Relaxed point defects in Zr3Ni3Sn3Cu (P3m1)

Each is one defect in a periodic cell, named by the atoms that it adds and removes. Nearby atoms may have rearranged, and its site needn't be the most stable one. Unless it was free, the lattice is the bulk crystal's, which may come from another functional.

One interstitial He atom (Cu3HeNi9Sn9Zr9), relaxed in r2SCAN with the lattice free:
31
Lattice="-6.5744 -3.7957 0 6.5744 -3.7957 0 0 0 10.7796" pbc="T T T"
Zr -2.178 -3.802 0.087
Zr 2.192 -3.781 0.087
Zr -0.011 -0.007 0.087
He -4.382 -2.53 0.949
Sn -0.031 -5.042 1.854
Sn 2.192 -1.302 1.854
Sn -2.158 -1.246 1.854
Ni -6.568 -3.792 2.694
Ni -2.196 -3.792 2.694
Ni 2.192 -3.801 2.694
Zr -2.191 -6.326 3.61
Zr -4.382 -2.53 3.621
Zr 0.001 -2.53 3.61
Sn -2.187 -3.798 5.32
Sn 2.192 -3.791 5.32
Sn -0.003 -0.002 5.32
Ni -2.191 -6.326 6.247
Ni -4.382 -2.53 6.223
Ni 0.001 -2.53 6.247
Zr -4.382 -5.055 7.08
Zr 0.006 -5.063 7.08
Zr -2.196 -1.268 7.08
Cu -2.173 -3.805 8.118
Cu 2.192 -3.775 8.118
Cu -0.016 -0.01 8.118
Sn -2.191 -6.326 9.043
Sn -4.382 -2.53 8.986
Sn 0.001 -2.53 9.043
Ni -4.382 -5.059 9.94
Ni 0.002 -5.061 9.94
Ni -2.192 -1.266 9.94
